Relaxed point defects in AgPS (Pbcn)

Each is one defect in a periodic cell, named by the atoms that it adds and removes. Nearby atoms may have rearranged, and its site needn't be the most stable one. Unless it was free, the lattice is the bulk crystal's, which may come from another functional.

One interstitial S atom (Ag32P32S33, charge -2), loosely relaxed in r2SCAN:
97
Lattice="0 -13.305 0 0 -6.6525 -12.1984 12.3206 -6.6525 0" pbc="T T T"
S 10.312 -21.585 -12.164
S 4.256 -14.907 -12.184
S 10.407 -14.913 -12.097
S 8.03 -11.586 -12.098
S 8.084 -18.3 -11.979
P 6.135 -22.214 -11.855
Ag 4.457 -19.001 -11.938
P 0.02 -18.87 -11.865
P 12.249 -18.849 -11.856
Ag 1.734 -15.721 -11.784
P 6.221 -15.47 -11.771
Ag 1.776 -9.153 -11.834
Ag 4.329 -12.414 -11.673
Ag 10.413 -22.329 -9.638
P 12.266 -18.848 -9.57
Ag 10.514 -15.699 -9.612
Ag 7.912 -12.475 -9.628
P 6.162 -8.931 -9.565
P 0.001 -5.546 -9.583
Ag 7.913 -19.175 -9.531
P 6.176 -15.549 -9.504
S 4.214 -18.229 -9.358
S 1.866 -14.92 -9.264
S 1.916 -8.273 -9.335
S 4.156 -11.634 -9.199
S 10.386 -11.568 -9.186
S 10.349 -18.202 -9.112
S 8.094 -14.924 -8.966
S 8.029 -21.616 -8.927
Ag 4.376 -7.406 -8.856
P 12.256 -20.944 -8.799
P 6.137 -17.65 -8.794
P 6.108 -11.013 -8.788
P 0.018 -7.634 -8.801
Ag 1.796 -17.415 -8.733
Ag 4.344 -14.122 -8.697
Ag 1.725 -10.724 -8.685
Ag 10.554 -10.886 -6.699
Ag 10.447 -17.439 -6.596
P 6.183 -11.057 -6.553
P 12.221 -20.999 -6.496
P 6.132 -17.689 -6.517
Ag 7.891 -14.068 -6.455
P 0.079 -7.685 -6.506
S 4.205 -8.23 -6.394
S 1.815 -11.798 -6.324
S 4.249 -14.91 -6.171
S 1.945 -4.909 -6.223
S 10.427 -14.927 -6.129
S 8.126 -11.58 -6.069
S 10.353 -21.747 -6.047
S 8.049 -18.294 -6.036
P 12.212 -18.911 -5.774
Ag 1.876 -9.261 -5.787
Ag 7.932 -7.523 -5.826
P 0.032 -5.584 -5.759
Ag 1.774 -15.713 -5.685
P 6.146 -15.639 -5.705
P 6.005 -9.005 -5.676
Ag 4.35 -5.802 -5.628
Ag 4.72 -12.643 -5.228
S 3.75 -10.793 -3.88
Ag 10.547 -15.66 -3.656
Ag 8.726 -13.309 -3.651
P 5.285 -9.48 -3.562
P 12.27 -18.86 -3.472
P 12.299 -12.129 -3.462
Ag 7.93 -19.11 -3.41
P 6.091 -15.765 -3.426
Ag 10.396 -8.927 -3.341
S 1.934 -14.874 -3.179
S 1.782 -8.22 -3.186
S 10.356 -11.504 -3.104
S 4.079 -5.144 -3.1
S 10.376 -18.149 -3.019
S 6.31 -12.656 -2.996
S 8.087 -8.182 -2.974
S 8.063 -15.631 -2.787
P 12.306 -20.946 -2.694
P 6.013 -17.81 -2.691
P 12.236 -14.205 -2.698
P 6.939 -10.69 -2.643
Ag 1.767 -4.041 -2.62
Ag 4.262 -14.114 -2.529
Ag 1.632 -10.743 -2.524
Ag 4.305 -7.547 -2.477
Ag 7.855 -14.061 -0.619
Ag 7.943 -7.393 -0.631
Ag 10.514 -17.441 -0.501
P 6.264 -10.859 -0.464
Ag 10.414 -10.771 -0.536
P 12.236 -14.281 -0.405
P 6.099 -4.354 -0.389
P 0.004 -1.004 -0.408
S 1.951 -11.564 -0.119
S 1.879 -4.98 -0.125
S 4.202 -14.89 -0.029

One interstitial S atom (Ag32P32S33, charge -4), loosely relaxed in r2SCAN:
97
Lattice="0 -13.305 0 0 -6.6525 -12.1984 12.3206 -6.6525 0" pbc="T T T"
S 8.134 -18.303 -12.166
S 10.423 -21.536 -12.146
S 8.14 -11.568 -11.998
P 6.126 -22.186 -11.89
S 1.885 -18.17 -11.901
Ag 1.652 -9.039 -11.947
P 6.206 -15.564 -11.771
Ag 4.455 -12.509 -11.765
P 0.069 -12.175 -11.843
Ag 4.294 -19.108 -11.703
Ag 1.86 -15.692 -11.612
P 12.274 -25.588 -11.362
Ag 10.675 -15.427 -9.856
Ag 10.615 -22.273 -9.661
Ag 8.081 -18.946 -9.628
P 0.066 -12.043 -9.566
P 6.071 -8.73 -9.627
P 6.238 -15.479 -9.464
S 4.227 -11.508 -9.393
S 1.811 -8.14 -9.373
Ag 7.966 -12.217 -9.342
S 8.036 -21.457 -9.191
S 4.308 -18.101 -9.223
S 10.479 -17.97 -9.163
S 2.099 -14.649 -9.212
P 0.018 -5.215 -9.206
S 8.182 -14.799 -9.126
P 0.117 -14.142 -8.844
P 6.251 -17.579 -8.725
P 12.305 -14.056 -8.688
S 10.363 -11.327 -8.729
P 6.066 -10.759 -8.716
Ag 4.255 -7.317 -8.697
Ag 1.898 -10.622 -8.638
Ag 1.944 -17.129 -8.503
Ag 4.625 -13.904 -8.431
Ag 7.78 -20.858 -6.687
P 12.319 -20.819 -6.606
Ag 10.55 -17.374 -6.602
Ag 8.122 -14.165 -6.573
P 5.363 -10.686 -6.544
P 6.345 -17.792 -6.443
S 4.283 -8.209 -6.354
P 0.059 -7.681 -6.429
S 10.401 -21.402 -6.26
S 4.265 -15.629 -6.304
S 6.018 -12.683 -6.275
Ag 10.885 -10.638 -6.29
S 1.972 -11.521 -6.096
S 8.26 -18.464 -6.042
S 2.095 -5.023 -6.02
Ag 1.562 -15.849 -5.858
S 10.427 -14.921 -5.906
Ag 2.007 -8.922 -5.762
P 6.236 -15.756 -5.7
P 0.02 -12.134 -5.74
P 6.989 -9.529 -5.566
Ag 4.625 -5.949 -5.553
P 0.171 -5.631 -5.594
Ag 3.577 -13.311 -5.449
S 8.541 -10.823 -5.25
Ag 7.629 -12.685 -3.849
Ag 10.312 -9.461 -3.564
Ag 8.092 -19.178 -3.483
P 12.313 -19.16 -3.473
P 6.25 -9.077 -3.466
Ag 10.597 -15.899 -3.43
P 6.186 -15.692 -3.434
S 1.921 -15.154 -3.393
P 0.145 -5.759 -3.341
S 4.152 -11.651 -3.076
S 4.329 -5.096 -3.082
S 8.112 -14.995 -3.009
S 1.976 -8.727 -3.017
Ag 4.31 -7.654 -2.968
P 12.231 -21.355 -2.942
S 10.498 -12.076 -2.858
S 10.481 -18.373 -2.839
S 8.065 -8.336 -2.757
Ag 4.34 -14.182 -2.72
P 6.257 -17.752 -2.642
P 6.096 -11.125 -2.578
P 0.156 -7.847 -2.622
Ag 1.879 -4.226 -2.516
Ag 1.68 -11.286 -2.205
P 0.048 -0.891 -0.799
Ag 10.625 -10.757 -0.672
Ag 7.945 -14.122 -0.531
P 6.225 -4.361 -0.363
P 6.181 -11.036 -0.322
P 0.071 -7.656 -0.335
Ag 10.681 -17.423 -0.198
S 4.203 -14.934 -0.195
S 4.324 -8.294 -0.16
Ag 8.08 -7.433 -0.244
S 10.482 -8.339 -0.142
S 2.021 -4.924 -0.03

One interstitial S atom (Ag32P32S33, charge +1, atomic moments summing to 0.7 μB), relaxed in r2SCAN:
97
Lattice="0 -13.305 0 0 -6.6525 -12.1984 12.3206 -6.6525 0" pbc="T T T"
S 8.107 -11.61 -12.155
S 10.377 -21.605 -12.085
S 8.098 -18.295 -12.076
S 10.379 -14.849 -12.079
P 6.115 -22.194 -11.866
Ag 4.389 -12.494 -11.909
P 0.039 -18.884 -11.793
P 12.313 -18.889 -11.778
P 6.146 -15.583 -11.803
Ag 4.381 -19.116 -11.654
Ag 1.776 -15.779 -11.724
Ag 1.787 -9.144 -11.717
Ag 7.841 -12.38 -9.724
Ag 10.55 -22.454 -9.612
Ag 7.961 -19.193 -9.567
Ag 10.552 -15.802 -9.648
P 6.064 -8.895 -9.594
P 12.295 -18.893 -9.496
P 6.184 -15.564 -9.514
P 0.005 -5.596 -9.494
S 4.022 -11.702 -9.44
S 4.242 -18.233 -9.2
S 1.911 -14.993 -9.227
S 8.116 -14.875 -9.154
S 1.924 -8.326 -9.216
S 8.028 -21.703 -9.098
S 10.371 -18.261 -9.028
S 10.405 -11.617 -9.008
P 5.897 -11.023 -8.934
P 6.196 -17.665 -8.759
P 0.004 -14.33 -8.745
Ag 4.348 -14.137 -8.7
Ag 1.744 -10.795 -8.66
P 0.011 -7.681 -8.738
Ag 4.332 -7.413 -8.671
Ag 1.772 -17.444 -8.588
S 7.851 -11.797 -6.8
P 5.872 -11.031 -6.686
Ag 7.943 -20.847 -6.635
Ag 8.035 -14.381 -6.617
Ag 10.836 -10.679 -6.6
P 6.209 -17.711 -6.47
Ag 10.52 -17.437 -6.524
P 0.043 -14.288 -6.461
P 0.024 -7.674 -6.438
S 4.275 -14.976 -6.195
S 1.95 -11.541 -6.156
S 4.284 -8.324 -6.186
S 2.048 -5.027 -6.148
S 10.439 -21.542 -5.98
S 8.119 -18.374 -6.006
S 10.423 -14.956 -5.929
Ag 1.814 -15.829 -5.71
P 6.184 -15.619 -5.704
P 0.036 -12.203 -5.71
P 6.204 -9.027 -5.727
P 0.107 -5.589 -5.668
Ag 4.271 -12.52 -5.577
Ag 1.833 -9.067 -5.575
Ag 4.454 -5.867 -5.604
S 8.683 -11.065 -5.104
Ag 7.989 -19.142 -3.476
Ag 10.622 -15.791 -3.462
Ag 10.583 -9.169 -3.538
P 6.182 -15.597 -3.425
P 0.013 -12.25 -3.419
P 6.202 -8.99 -3.423
P 0.104 -5.595 -3.353
S 1.928 -14.985 -3.179
Ag 8.053 -12.566 -3.18
S 4.222 -11.651 -3.107
S 1.977 -8.357 -3.066
S 4.255 -5.02 -3.133
S 8.133 -15.031 -2.951
S 10.418 -18.262 -2.931
S 8.114 -8.326 -2.947
P 6.181 -17.679 -2.689
P 0.028 -14.337 -2.661
S 10.581 -11.58 -2.716
Ag 4.374 -14.144 -2.644
P 6.155 -11.064 -2.615
P 0.069 -7.681 -2.615
Ag 4.433 -7.502 -2.597
Ag 1.79 -10.83 -2.524
Ag 1.873 -4.111 -2.521
Ag 7.943 -14.102 -0.489
Ag 7.89 -7.448 -0.504
Ag 10.582 -17.424 -0.439
P 6.177 -4.343 -0.415
P 0.013 -1.009 -0.355
P 12.31 -14.32 -0.331
P 6.168 -11.022 -0.334
Ag 10.534 -10.678 -0.223
S 4.197 -14.913 -0.137
S 4.225 -8.33 -0.094
S 1.913 -4.971 -0.075
S 1.967 -11.6 -0.036

One interstitial S atom (Ag32P32S33, charge -1, atomic moments summing to 0.7 μB), loosely relaxed in r2SCAN:
97
Lattice="0 -13.305 0 0 -6.6525 -12.1984 12.3206 -6.6525 0" pbc="T T T"
S 4.237 -14.899 -12.154
S 10.335 -21.624 -12.139
S 10.437 -14.914 -12.079
S 8.045 -11.596 -12.11
S 8.089 -18.257 -12.025
P 6.16 -22.207 -11.875
Ag 4.435 -18.976 -11.856
P 0.029 -18.87 -11.875
Ag 1.822 -9.147 -11.868
P 12.252 -18.857 -11.839
Ag 1.725 -15.724 -11.73
P 6.195 -15.45 -11.713
Ag 4.326 -12.392 -11.686
Ag 10.436 -22.359 -9.609
Ag 7.912 -19.153 -9.586
P 12.263 -18.853 -9.553
Ag 10.517 -15.716 -9.586
Ag 7.908 -12.469 -9.628
P 6.139 -8.93 -9.581
P 0.005 -5.556 -9.592
P 6.173 -15.534 -9.457
S 4.21 -18.212 -9.32
S 1.915 -8.283 -9.349
S 1.865 -14.915 -9.225
S 4.152 -11.637 -9.204
S 10.388 -11.585 -9.186
S 10.341 -18.214 -9.101
S 8.024 -21.602 -8.969
S 8.1 -14.915 -8.957
Ag 4.356 -7.4 -8.889
P 12.249 -20.947 -8.776
P 6.144 -17.647 -8.783
P 6.1 -11.01 -8.794
P 0.021 -7.64 -8.803
Ag 1.768 -17.408 -8.728
Ag 1.726 -10.723 -8.675
Ag 4.339 -14.113 -8.638
Ag 10.573 -10.871 -6.708
Ag 10.45 -17.419 -6.594
P 6.179 -11.047 -6.555
P 12.196 -20.997 -6.48
P 6.133 -17.693 -6.506
Ag 7.926 -14.048 -6.456
P 0.085 -7.686 -6.506
S 4.186 -8.21 -6.419
Ag 7.895 -20.88 -6.26
S 1.809 -11.833 -6.327
S 1.939 -4.889 -6.224
S 4.268 -14.921 -6.125
S 10.439 -14.923 -6.093
S 8.128 -11.549 -6.088
S 10.323 -21.742 -6.009
S 8.048 -18.339 -6.043
P 12.202 -18.912 -5.769
Ag 1.872 -9.287 -5.834
P 0.034 -5.587 -5.758
P 6.182 -15.628 -5.707
P 5.979 -8.984 -5.693
Ag 1.744 -15.709 -5.65
Ag 4.322 -5.785 -5.64
Ag 4.728 -12.633 -5.24
S 3.696 -10.812 -3.899
Ag 8.753 -13.262 -3.668
Ag 7.89 -19.288 -3.58
Ag 10.577 -15.745 -3.629
P 5.153 -9.428 -3.592
P 12.238 -18.875 -3.475
P 0.001 -5.495 -3.459
P 6.161 -15.783 -3.43
Ag 10.404 -8.938 -3.348
S 1.957 -14.861 -3.171
S 1.768 -8.226 -3.194
S 10.391 -11.501 -3.087
S 4.094 -5.111 -3.112
S 10.307 -18.259 -3.032
S 6.395 -12.521 -3.024
S 8.108 -15.564 -2.78
S 8.057 -8.363 -2.816
P 6.043 -17.842 -2.7
P 0 -14.297 -2.695
P 12.227 -14.22 -2.685
Ag 4.39 -14.142 -2.594
P 6.801 -10.521 -2.597
Ag 1.765 -4.029 -2.609
Ag 1.571 -10.733 -2.53
Ag 4.208 -7.509 -2.428
Ag 10.522 -17.46 -0.546
Ag 7.938 -14.067 -0.519
Ag 10.454 -10.755 -0.529
Ag 7.969 -7.411 -0.517
P 12.247 -14.287 -0.391
P 6.239 -10.829 -0.412
P 6.116 -4.363 -0.401
P 0.028 -1.004 -0.409
S 4.241 -14.852 -0.083
S 1.954 -11.549 -0.133
S 1.878 -4.983 -0.121

Ag in place of one P atom (Ag33P31S32, charge -2), loosely relaxed in r2SCAN:
96
Lattice="0 -13.305 0 0 -6.6525 -12.1984 12.3206 -6.6525 0" pbc="T T T"
S 8.092 -18.379 -12.126
S 8.111 -11.675 -12.124
S 10.453 -21.693 -12.013
P 6.14 -22.24 -11.814
Ag 0.238 -18.98 -11.821
P 6.214 -15.586 -11.82
P 0.014 -12.277 -11.8
Ag 1.596 -9.113 -11.833
Ag 4.379 -19.162 -11.731
Ag 4.385 -12.436 -11.637
Ag 1.86 -15.664 -11.538
Ag 10.548 -15.553 -9.758
Ag 7.975 -19.014 -9.58
Ag 8.025 -12.358 -9.556
Ag 10.52 -22.398 -9.506
P 12.291 -18.822 -9.512
P 6.172 -15.539 -9.513
P 6.127 -8.877 -9.521
P 12.217 -12.057 -9.423
S 1.821 -8.227 -9.309
S 4.209 -18.217 -9.188
S 4.186 -11.538 -9.2
S 8.05 -21.515 -9.075
S 10.388 -18.104 -9.098
S 1.951 -14.835 -9.126
S 8.091 -14.885 -9.028
P 12.31 -20.91 -8.752
S 10.29 -11.475 -8.762
P 6.15 -10.97 -8.779
Ag 4.264 -7.427 -8.792
P 6.144 -17.627 -8.743
P 12.257 -14.144 -8.749
Ag 4.429 -14.014 -8.704
Ag 1.732 -17.333 -8.557
Ag 1.716 -10.666 -8.62
Ag 7.838 -20.782 -6.569
Ag 10.532 -17.461 -6.556
P 12.252 -20.984 -6.504
P 6.179 -17.666 -6.46
P 12.319 -14.348 -6.468
Ag 7.955 -14.161 -6.504
P 6.14 -11.037 -6.498
Ag 10.597 -10.78 -6.306
S 4.241 -14.975 -6.205
S 1.918 -11.654 -6.185
S 4.202 -8.305 -6.224
S 10.306 -21.564 -6.07
S 1.989 -5.046 -6.098
S 8.091 -18.312 -5.984
S 10.389 -14.984 -5.965
S 8.043 -11.654 -5.978
Ag 1.734 -15.835 -5.787
P 12.304 -18.927 -5.719
P 6.144 -15.597 -5.679
Ag 4.356 -12.487 -5.655
Ag 1.777 -9.158 -5.664
P 6.101 -8.968 -5.724
Ag 4.427 -5.839 -5.597
P 0.061 -5.648 -5.634
Ag 10.438 -9.371 -3.659
Ag 7.875 -19.236 -3.502
P 12.298 -19.102 -3.464
Ag 10.584 -15.91 -3.516
Ag 7.898 -12.615 -3.525
P 6.12 -15.649 -3.389
P 6.132 -9.025 -3.439
P 0.007 -5.722 -3.372
S 1.903 -15.132 -3.263
S 4.242 -11.728 -3.179
S 1.908 -8.517 -3.102
S 4.208 -5.098 -3.084
S 10.358 -18.451 -3.028
S 10.361 -11.821 -2.983
S 8.062 -8.399 -2.996
S 8.082 -15.08 -2.944
P 12.249 -21.25 -2.802
P 6.153 -11.108 -2.673
P 6.13 -17.741 -2.643
Ag 4.278 -14.206 -2.573
P 0.03 -7.8 -2.607
Ag 4.305 -7.62 -2.615
Ag 1.763 -4.241 -2.505
Ag 1.613 -11.059 -2.43
Ag 10.362 -17.25 -0.867
P 12.147 -7.754 -0.643
Ag 7.994 -14.213 -0.46
Ag 10.521 -11.022 -0.536
Ag 8.034 -7.514 -0.451
P 6.17 -11.07 -0.362
P 0.063 -7.731 -0.298
P 6.181 -4.393 -0.349
S 4.205 -14.994 -0.056
S 2.349 -11.235 -0.118
S 10.283 -8.602 -0.109
S 4.332 -8.212 -0.071
S 1.95 -4.982 -0.014

Ag in place of one P atom (Ag33P31S32, charge -1, atomic moments summing to 0.7 μB), loosely relaxed in r2SCAN:
96
Lattice="0 -13.305 0 0 -6.6525 -12.1984 12.3206 -6.6525 0" pbc="T T T"
S 8.092 -18.33 -12.112
S 8.087 -11.639 -12.122
S 10.415 -21.575 -12.003
P 6.124 -22.216 -11.813
P 6.196 -15.569 -11.816
P 0.029 -12.238 -11.8
Ag 1.67 -9.105 -11.766
Ag 4.347 -19.071 -11.712
Ag 0.477 -18.959 -11.664
Ag 1.812 -15.709 -11.681
Ag 4.382 -12.408 -11.655
Ag 10.545 -15.677 -9.702
Ag 7.946 -19.078 -9.598
Ag 7.971 -12.449 -9.598
Ag 10.51 -22.436 -9.541
P 12.318 -18.875 -9.513
P 6.154 -15.571 -9.514
P 6.123 -8.911 -9.521
P 12.205 -12.192 -9.353
S 4.178 -18.253 -9.181
S 1.917 -14.994 -9.199
S 4.19 -11.604 -9.19
S 1.835 -8.281 -9.232
S 8.052 -21.568 -9.072
S 10.398 -18.202 -9.087
S 8.084 -14.94 -9.034
S 10.281 -11.536 -8.876
P 12.317 -20.975 -8.766
P 6.124 -17.667 -8.758
P 6.148 -11.008 -8.786
Ag 4.287 -7.453 -8.752
P 12.252 -14.269 -8.673
Ag 4.349 -14.101 -8.721
Ag 1.742 -10.732 -8.61
Ag 1.682 -17.409 -8.43
Ag 7.866 -20.809 -6.573
Ag 10.535 -17.505 -6.569
P 12.281 -21.031 -6.494
P 6.171 -17.699 -6.47
Ag 7.932 -14.19 -6.529
P 6.155 -11.059 -6.501
P 12.296 -14.409 -6.405
Ag 10.531 -10.841 -6.382
S 4.213 -15.027 -6.206
S 1.927 -11.716 -6.183
S 4.205 -8.348 -6.205
S 10.331 -21.628 -6.08
S 1.956 -5.079 -6.064
S 8.088 -18.339 -6.001
S 10.354 -15.037 -5.955
S 8.05 -11.7 -5.975
P 12.303 -18.967 -5.719
Ag 1.743 -15.862 -5.688
P 6.129 -15.624 -5.693
Ag 4.387 -12.549 -5.716
P 6.119 -8.985 -5.723
Ag 1.782 -9.237 -5.646
Ag 4.435 -5.891 -5.6
P 0.007 -5.675 -5.641
Ag 10.482 -9.223 -3.649
Ag 7.878 -19.194 -3.501
Ag 10.583 -15.873 -3.517
Ag 7.958 -12.568 -3.456
P 12.308 -19.02 -3.45
P 6.12 -15.625 -3.405
P 12.285 -12.304 -3.378
P 6.152 -9 -3.438
S 1.902 -15.073 -3.183
S 4.293 -11.726 -3.25
S 1.914 -8.323 -3.145
S 4.204 -5.061 -3.115
S 10.369 -18.41 -2.978
S 10.354 -11.666 -2.957
S 8.075 -8.356 -2.979
S 8.077 -15.051 -2.95
Ag 1.754 -10.868 -2.772
P 12.277 -21.129 -2.717
P 6.123 -17.708 -2.655
P 6.176 -11.078 -2.679
Ag 4.305 -14.18 -2.556
P 0.004 -7.73 -2.617
Ag 4.368 -7.562 -2.587
Ag 1.767 -4.222 -2.539
Ag 10.193 -17.084 -0.9
Ag 7.942 -14.156 -0.475
Ag 10.517 -10.935 -0.471
P 12.21 -7.715 -0.515
S 2.357 -11.23 -0.397
P 6.169 -11.034 -0.37
Ag 8.013 -7.488 -0.439
P 6.159 -4.359 -0.366
P 0.033 -7.678 -0.325
S 4.308 -8.199 -0.063
S 4.2 -14.926 -0.041
S 10.322 -8.48 -0.024
S 1.961 -4.951 -0.04

Ag in place of one S atom (Ag33P32S31, charge +1), relaxed in r2SCAN:
96
Lattice="0 -13.305 0 0 -6.6525 -12.1984 12.3206 -6.6525 0" pbc="T T T"
S 10.382 -21.709 -12.119
S 8.144 -18.344 -12.093
S 10.406 -14.98 -12.142
S 8.105 -11.623 -12.076
P 0.246 -18.891 -11.883
P 6.137 -22.273 -11.783
P 6.178 -15.593 -11.756
Ag 4.375 -12.511 -11.762
P 0.004 -12.301 -11.819
Ag 1.875 -15.592 -11.696
Ag 1.735 -9.218 -11.745
Ag 4.679 -19.302 -11.45
Ag 10.515 -22.466 -9.599
Ag 7.951 -19.155 -9.571
Ag 10.57 -15.766 -9.644
Ag 7.95 -12.489 -9.585
P 0.112 -5.577 -9.622
P 12.3 -18.925 -9.527
P 6.168 -15.588 -9.479
P 6.148 -8.961 -9.489
S 4.192 -18.273 -9.178
S 1.913 -14.985 -9.205
S 4.223 -11.703 -9.236
S 10.468 -11.665 -9.187
S 1.959 -8.392 -9.248
S 10.388 -18.254 -9.076
S 8.082 -21.643 -9.027
S 8.108 -14.973 -9.04
P 12.293 -21.012 -8.766
P 0.056 -7.667 -8.84
P 6.158 -17.681 -8.744
P 6.136 -11.056 -8.729
Ag 1.799 -10.867 -8.673
Ag 4.359 -7.483 -8.716
Ag 1.753 -17.419 -8.561
Ag 4.382 -14.158 -8.606
Ag 10.51 -10.839 -6.703
Ag 10.511 -17.463 -6.563
Ag 7.938 -14.133 -6.565
P 12.279 -21.026 -6.48
Ag 7.936 -20.81 -6.528
P 6.165 -17.676 -6.456
P 12.31 -14.316 -6.533
P 6.134 -11.026 -6.419
S 1.922 -11.687 -6.153
S 4.23 -8.268 -6.174
S 10.386 -14.97 -6.085
S 4.236 -14.912 -6.116
S 1.921 -4.992 -6.132
S 10.358 -21.679 -6.024
S 8.079 -18.32 -5.984
S 8.06 -11.657 -5.983
Ag 1.796 -9.167 -5.826
P 12.279 -18.941 -5.73
Ag 1.775 -15.808 -5.693
P 6.16 -15.581 -5.692
P 12.289 -12.251 -5.734
P 6.132 -8.93 -5.676
Ag 4.378 -5.801 -5.565
Ag 4.363 -12.443 -5.461
Ag 10.513 -15.765 -3.584
Ag 7.94 -19.173 -3.474
P 12.255 -18.911 -3.45
Ag 7.854 -12.436 -3.482
Ag 10.505 -9.08 -3.515
P 6.187 -15.581 -3.403
P 12.222 -12.222 -3.436
P 6.086 -8.924 -3.378
S 1.898 -14.985 -3.17
Ag 1.664 -10.583 -3.213
S 1.906 -8.143 -3.233
S 4.207 -4.912 -3.112
S 10.354 -18.248 -2.973
S 10.314 -11.557 -2.98
S 8.104 -14.915 -2.95
S 8.029 -8.355 -2.893
S 4.059 -11.665 -2.796
P 12.313 -20.99 -2.659
P 6.167 -17.671 -2.657
P 12.277 -14.31 -2.695
Ag 4.327 -14.219 -2.618
P 6.074 -11.014 -2.566
Ag 4.356 -7.377 -2.599
Ag 1.704 -4.152 -2.553
Ag 2.403 -11.72 -0.714
Ag 10.646 -17.564 -0.459
Ag 10.573 -10.82 -0.469
P 12.279 -14.389 -0.403
Ag 7.952 -14.205 -0.424
Ag 7.97 -7.46 -0.396
P 6.176 -4.393 -0.37
P 0.012 -1.022 -0.385
P 6.232 -11.03 -0.299
S 4.211 -14.97 -0.058
S 4.255 -8.372 -0.124
S 1.938 -5.041 -0.097

Ag in place of one S atom (Ag33P32S31, charge -1), loosely relaxed in r2SCAN:
96
Lattice="0 -13.305 0 0 -6.6525 -12.1984 12.3206 -6.6525 0" pbc="T T T"
S 4.202 -21.351 -12.177
S 8.03 -11.535 -12.17
S 10.522 -21.606 -12.11
S 7.95 -18.373 -12.047
Ag 1.032 -18.341 -11.966
Ag 3.732 -18.284 -11.99
Ag 2.144 -15.9 -11.971
P 6.08 -22.145 -11.833
P 6.269 -15.499 -11.831
P 0.081 -12.341 -11.798
Ag 1.766 -9.025 -11.706
Ag 4.308 -12.274 -11.635
P 11.169 -12.767 -11.517
Ag 10.498 -15.769 -9.737
Ag 10.617 -22.352 -9.633
Ag 8.089 -12.35 -9.646
P 12.158 -12.32 -9.569
Ag 8.022 -19.12 -9.501
P 6.22 -15.525 -9.522
P 0.061 -12.252 -9.501
P 6.159 -8.91 -9.546
S 4.327 -18.277 -9.32
Ag 1.818 -17.503 -9.276
S 1.987 -14.965 -9.29
S 4.235 -11.636 -9.151
S 1.89 -8.265 -9.2
S 8.115 -21.622 -9.105
S 10.462 -18.255 -9.033
S 8.136 -14.862 -9.04
P 6.231 -17.623 -8.78
S 10.405 -11.452 -8.837
P 6.193 -11 -8.799
P 12.258 -14.383 -8.719
P 0.103 -14.328 -8.726
Ag 4.385 -14.146 -8.658
Ag 4.388 -7.414 -8.679
Ag 1.8 -10.742 -8.649
Ag 7.953 -20.744 -6.644
P 6.176 -17.651 -6.488
Ag 10.602 -17.526 -6.507
P 12.308 -14.39 -6.46
Ag 7.981 -14.167 -6.504
P 6.217 -10.997 -6.515
P 0.068 -14.352 -6.427
S 1.916 -4.977 -6.396
Ag 10.583 -10.745 -6.321
S 2.006 -11.646 -6.173
S 4.271 -8.282 -6.204
S 4.223 -14.951 -6.148
S 10.419 -21.547 -6.031
S 8.09 -18.286 -5.983
S 8.116 -11.653 -6.015
S 10.393 -15.023 -5.947
Ag 4.305 -5.751 -5.765
P 6.148 -15.574 -5.698
Ag 4.439 -12.453 -5.714
Ag 1.826 -9.157 -5.713
P 6.194 -8.912 -5.746
P 0.065 -5.637 -5.742
P 0.098 -12.278 -5.64
Ag 1.809 -15.878 -5.514
Ag 10.513 -9.209 -3.572
Ag 7.941 -19.144 -3.48
Ag 7.943 -12.562 -3.539
P 6.199 -8.937 -3.461
P 0.093 -5.684 -3.463
Ag 10.612 -15.823 -3.444
P 6.153 -15.602 -3.418
P 0.09 -12.293 -3.317
S 4.313 -11.7 -3.21
S 1.987 -8.491 -3.174
S 4.215 -5.039 -3.204
S 10.445 -11.743 -3.115
S 10.453 -18.304 -2.991
S 1.905 -15.022 -3.023
S 8.112 -15.028 -2.961
S 8.113 -8.311 -2.96
P 6.125 -17.689 -2.682
P 6.215 -11.024 -2.7
P 0.117 -7.763 -2.66
Ag 4.363 -7.532 -2.661
P 12.273 -21.048 -2.629
Ag 1.824 -4.213 -2.615
Ag 4.387 -14.16 -2.486
Ag 2.034 -10.951 -2.148
Ag 10.667 -17.36 -0.583
Ag 10.445 -11.383 -0.612
Ag 7.948 -14.158 -0.529
P 6.096 -10.95 -0.413
P 0.176 -7.766 -0.359
P 6.087 -4.295 -0.4
P 12.067 -7.857 -0.32
Ag 8.184 -7.423 -0.329
S 10.278 -8.95 -0.153
S 4.401 -8.067 -0.088
S 1.936 -4.878 -0.073
